Relaxed crystal structures

Rb2InBr5 (I4mm), relaxed in HSEsol:
{"group": "I4mm", "cell": {"a": 8.001, "c": 9.614}, "sites": [["Rb", "4b", 0, 0.5, 0], ["In", "2a", 0, 0, 0.2089], ["Br", "2a", 0, 0, 0.9484], ["Br", "8c", 0.2261, 0.2261, 0.2645]]}

RbPb2Br5 (I4/mcm), relaxed in HSEsol:
{"group": "I4/mcm", "cell": {"a": 8.338, "c": 14.724}, "sites": [["Rb", "4a", 0, 0, 0.25], ["Pb", "8h", 0.1643, 0.6643, 0], ["Br", "4c", 0, 0, 0], ["Br", "16l", 0.1554, 0.6554, 0.3671]]}

RbBa2Br5 (P21/c), relaxed in HSEsol:
{"group": "P2_1/c", "cell": {"a": 9.693, "b": 8.545, "c": 13.752, "beta": 90.04}, "sites": [["Rb", "4e", 0.5096, 0.0407, 0.1696], ["Ba", "4e", 0.0005, 0.0239, 0.177], ["Ba", "4e", 0.2515, 0.4278, 0.9926], ["Br", "4e", 0.9595, 0.1616, 0.3994], ["Br", "4e", 0.2225, 0.0445, 0.9979], ["Br", "4e", 0.5395, 0.168, 0.4062], ["Br", "4e", 0.232, 0.3027, 0.2189], ["Br", "4e", 0.7834, 0.3284, 0.1841]]}

Rb2LaBr5 (Pnma), relaxed in HSEsol:
{"group": "Pnma", "cell": {"a": 13.711, "b": 9.317, "c": 8.626}, "sites": [["Rb", "8d", 0.6722, 0.4947, 0.5548], ["La", "4c", 0.5054, 0.25, 0.0763], ["Br", "4c", 0.508, 0.25, 0.4204], ["Br", "4c", 0.7963, 0.25, 0.3391], ["Br", "4c", 0.6794, 0.25, 0.8753], ["Br", "8d", 0.5764, 0.5446, 0.1649]]}

CsSr2Br5 (I4/mcm), relaxed in HSEsol:
{"group": "I4/mcm", "cell": {"a": 8.496, "c": 15.098}, "sites": [["Cs", "4a", 0, 0, 0.25], ["Sr", "8h", 0.1587, 0.6587, 0], ["Br", "4c", 0, 0, 0], ["Br", "16l", 0.1461, 0.6461, 0.375]]}

CsBa2Br5 (P21/c), relaxed in HSEsol:
{"group": "P2_1/c", "cell": {"a": 9.897, "b": 8.608, "c": 13.782, "beta": 89.95}, "sites": [["Cs", "4e", 0.5115, 0.0555, 0.1656], ["Ba", "4e", 0.0005, 0.0259, 0.1769], ["Ba", "4e", 0.248, 0.4299, 0.9928], ["Br", "4e", 0.9604, 0.162, 0.3995], ["Br", "4e", 0.2141, 0.0486, 0.9979], ["Br", "4e", 0.5375, 0.1744, 0.4187], ["Br", "4e", 0.2256, 0.3073, 0.2185], ["Br", "4e", 0.7901, 0.3325, 0.1849]]}

Rb2AcBr5 (Pnma), relaxed in HSEsol:
{"group": "Pnma", "cell": {"a": 13.788, "b": 9.514, "c": 8.688}, "sites": [["Rb", "8d", 0.6724, 0.4955, 0.549], ["Ac", "4c", 0.506, 0.25, 0.0771], ["Br", "4c", 0.5069, 0.25, 0.4286], ["Br", "4c", 0.7917, 0.25, 0.3314], ["Br", "4c", 0.6815, 0.25, 0.8662], ["Br", "8d", 0.5811, 0.5446, 0.1656]]}

Cs2LuBr5 (Pnma), relaxed in HSEsol:
{"group": "Pnma", "cell": {"a": 9.858, "b": 7.705, "c": 15.763}, "sites": [["Cs", "4c", 0.9661, 0.25, 0.7947], ["Cs", "4c", 0.6709, 0.25, 0.0835], ["Lu", "4c", 0.1828, 0.25, 0.0645], ["Br", "4a", 0, 0, 0], ["Br", "8d", 0.3413, 0.9938, 0.1172], ["Br", "4c", 0.2891, 0.25, 0.9048], ["Br", "4c", 0.0242, 0.25, 0.2027]]}

Cs2AcBr5 (Pnma), relaxed in HSEsol:
{"group": "Pnma", "cell": {"a": 14.329, "b": 9.716, "c": 8.961}, "sites": [["Cs", "8d", 0.6712, 0.4945, 0.5549], ["Ac", "4c", 0.5047, 0.25, 0.0709], ["Br", "4c", 0.5093, 0.25, 0.4111], ["Br", "4c", 0.7996, 0.25, 0.3427], ["Br", "4c", 0.6782, 0.25, 0.8775], ["Br", "8d", 0.5746, 0.5423, 0.1628]]}

Cs2LaBr5 (Pnma), relaxed in HSEsol:
{"group": "Pnma", "cell": {"a": 14.236, "b": 9.511, "c": 8.942}, "sites": [["Cs", "8d", 0.6709, 0.4926, 0.5623], ["La", "4c", 0.5046, 0.25, 0.0704], ["Br", "4c", 0.5108, 0.25, 0.4017], ["Br", "4c", 0.8041, 0.25, 0.3503], ["Br", "4c", 0.6765, 0.25, 0.8885], ["Br", "8d", 0.5694, 0.5435, 0.1618]]}
